Relaxed structures: P63/mmc Mg(10-11) on R-3m RbLaS2(10-14)

6 cells of Mg(10-11) on 3 of RbLaS2(10-14), with [1-543] along [3-2-1-1]; the film is strained by +3.3% and +1.8% in the plane and −2.2% along its normal. The learned potential PET-MAD placed the film on the substrate, for up to three pairs of terminations. DFT then relaxed up to 6 Å on each side of the interface, with the rest of the substrate held and the rest of the film rigid, and the same atoms of each slab alone.

The interface (La18Mg60Rb18S36), relaxed in r2SCAN+rVV10:
132
Lattice="4.2953 9.0807 0 -8.5906 9.0807 0 0 0 43.2" pbc="T T F"
S 0.002 1.538 7.436
S -4.293 10.619 7.436
S 0.002 10.619 7.436
Rb -6.439 7.984 7.452
Rb -2.144 7.984 7.452
Rb 2.152 7.984 7.452
La -2.149 3.347 7.734
La -6.444 12.428 7.734
La -2.149 12.428 7.734
S -4.294 5.352 7.782
S 0.001 5.352 7.782
S -4.294 14.433 7.782
S -2.148 3.536 10.524
S -6.444 12.617 10.524
S -2.148 12.617 10.524
Rb 0.001 0.945 10.684
La -4.297 5.535 10.652
La -0.002 5.535 10.652
Rb -4.295 10.025 10.684
Rb 0.001 10.025 10.684
La -4.297 14.615 10.652
S -6.446 7.466 10.856
S -2.151 7.466 10.856
S 2.145 7.466 10.856
S -4.295 5.57 13.575
S 0 5.57 13.575
S -4.295 14.65 13.575
Rb -2.148 2.986 13.779
La -6.443 7.526 13.779
La -2.148 7.526 13.779
La 2.148 7.526 13.779
Rb -6.443 12.066 13.779
Rb -2.148 12.066 13.779
S 0 0.402 13.984
S -4.295 9.482 13.984
S 0 9.482 13.984
S -6.443 7.601 16.691
S -2.148 7.601 16.691
S 2.148 7.601 16.691
La 0 0.477 16.895
Rb -4.295 5.017 16.895
Rb 0 5.017 16.895
La -4.295 9.558 16.895
La 0 9.558 16.895
Rb -4.295 14.098 16.895
S -2.148 2.433 17.1
S -6.443 11.514 17.1
S -2.148 11.514 17.1
S -0.012 0.546 19.777
S -4.252 9.607 19.803
S -0.011 9.644 19.795
La -2.154 2.503 20.021
Rb -6.446 7.049 19.974
Rb -2.092 7.009 19.993
Rb 2.117 7.031 19.986
La -6.415 11.547 20.012
La -2.149 11.608 20.016
S -4.306 13.545 20.19
S 0.003 13.556 20.2
S 0.027 4.397 20.266
Rb 4.285 9.066 22.937
S -6.309 11.543 22.926
S -2.224 2.557 22.974
Rb -0.07 9.09 23
S -2.161 11.74 22.978
La -4.288 4.645 23.084
Rb -4.131 9.001 23.056
La -4.326 13.705 23.068
La 0.071 4.415 23.156
S -1.989 6.38 23.28
S 2.075 6.524 23.268
S -2.2 15.627 23.257
Mg 1.863 7.327 25.687
Mg -5.804 10.973 25.666
Mg 1.767 11.378 25.744
Mg -2.428 12.049 25.661
Mg -1.494 6.21 25.826
Mg -2.513 15.672 25.841
Mg -0.067 0.431 26.318
Mg -4.32 4.851 26.421
Mg -0.954 9.291 26.536
Mg -5.158 13.789 26.542
Mg 0.351 3.524 26.572
Mg -3.93 7.981 26.584
Mg -6.309 8.91 28.245
Mg -3.432 10.496 28.219
Mg 0.911 5.94 28.284
Mg -0.464 11.768 28.332
Mg -4.727 16.338 28.256
Mg -2.018 4.326 28.353
Mg 1.273 9.089 28.557
Mg -3.03 13.615 28.645
Mg -1.801 7.503 28.805
Mg -6.119 12.062 28.802
Mg -0.391 1.573 28.946
Mg -4.71 6.113 28.956
Mg 0.145 3.948 30.735
Mg -4.15 8.489 30.735
Mg -1.287 10.002 30.735
Mg 1.577 11.515 30.735
Mg -5.582 14.542 30.735
Mg -2.718 16.056 30.735
Mg -2.604 5.638 31.166
Mg 0.259 7.152 31.166
Mg 3.123 8.665 31.166
Mg -6.9 10.179 31.166
Mg -4.036 11.692 31.166
Mg -1.173 13.206 31.166
Mg -0.65 2.012 33.081
Mg -4.945 6.552 33.081
Mg -2.082 8.066 33.081
Mg 0.782 9.579 33.081
Mg -6.377 12.606 33.081
Mg -3.514 14.12 33.081
Mg -3.395 3.705 33.55
Mg -0.532 5.218 33.55
Mg 2.332 6.732 33.55
Mg -7.691 8.245 33.55
Mg -4.827 9.759 33.55
Mg -1.964 11.272 33.55
Mg -2.887 6.144 35.492
Mg -0.024 7.657 35.492
Mg 2.84 9.171 35.492
Mg -7.183 10.684 35.492
Mg -4.319 12.198 35.492
Mg -1.455 13.711 35.492
Mg -1.306 3.257 35.87
Mg 1.558 4.771 35.87
Mg -5.601 7.798 35.87
Mg -2.737 9.311 35.87
Mg 0.126 10.825 35.87
Mg -4.169 15.365 35.87

The strained slab of P63/mmc Mg(10-11) alone (Mg60), relaxed in r2SCAN+rVV10:
60
Lattice="4.2953 9.0807 0 -8.5906 9.0807 0 0 0 23.04" pbc="T T F"
Mg -3.972 4.816 6.6
Mg -1.109 6.329 6.6
Mg 1.755 7.842 6.6
Mg -8.268 9.356 6.6
Mg -5.404 10.869 6.6
Mg -2.541 12.383 6.6
Mg 0.47 3.439 6.982
Mg -3.825 7.98 6.982
Mg -0.961 9.493 6.982
Mg 1.902 11.007 6.982
Mg -5.257 14.034 6.982
Mg -2.393 15.547 6.982
Mg -1.882 4.37 8.92
Mg 0.982 5.883 8.92
Mg -6.177 8.91 8.92
Mg -3.314 10.424 8.92
Mg -0.45 11.937 8.92
Mg -4.745 16.477 8.92
Mg -0.336 1.519 9.392
Mg -4.631 6.06 9.392
Mg -1.767 7.573 9.392
Mg 1.096 9.087 9.392
Mg -6.062 12.114 9.392
Mg -3.199 13.627 9.392
Mg 0.187 3.949 11.305
Mg -4.108 8.489 11.305
Mg -1.245 10.003 11.305
Mg 1.619 11.516 11.305
Mg -5.54 14.543 11.305
Mg -2.677 16.057 11.305
Mg -2.563 5.639 11.736
Mg 0.301 7.153 11.736
Mg 3.164 8.666 11.736
Mg -6.858 10.18 11.736
Mg -3.994 11.693 11.736
Mg -1.131 13.207 11.736
Mg -0.608 2.013 13.65
Mg -4.903 6.553 13.65
Mg -2.04 8.067 13.65
Mg 0.824 9.58 13.65
Mg -6.335 12.607 13.65
Mg -3.472 14.12 13.65
Mg -3.353 3.706 14.12
Mg -0.49 5.219 14.12
Mg 2.374 6.733 14.12
Mg -7.649 8.246 14.12
Mg -4.785 9.76 14.12
Mg -1.922 11.273 14.12
Mg -2.845 6.145 16.061
Mg 0.018 7.658 16.061
Mg 2.882 9.172 16.061
Mg -7.141 10.685 16.061
Mg -4.277 12.199 16.061
Mg -1.413 13.712 16.061
Mg -1.264 3.258 16.44
Mg 1.6 4.772 16.44
Mg -5.559 7.799 16.44
Mg -2.695 9.312 16.44
Mg 0.168 10.826 16.44
Mg -4.127 15.366 16.44
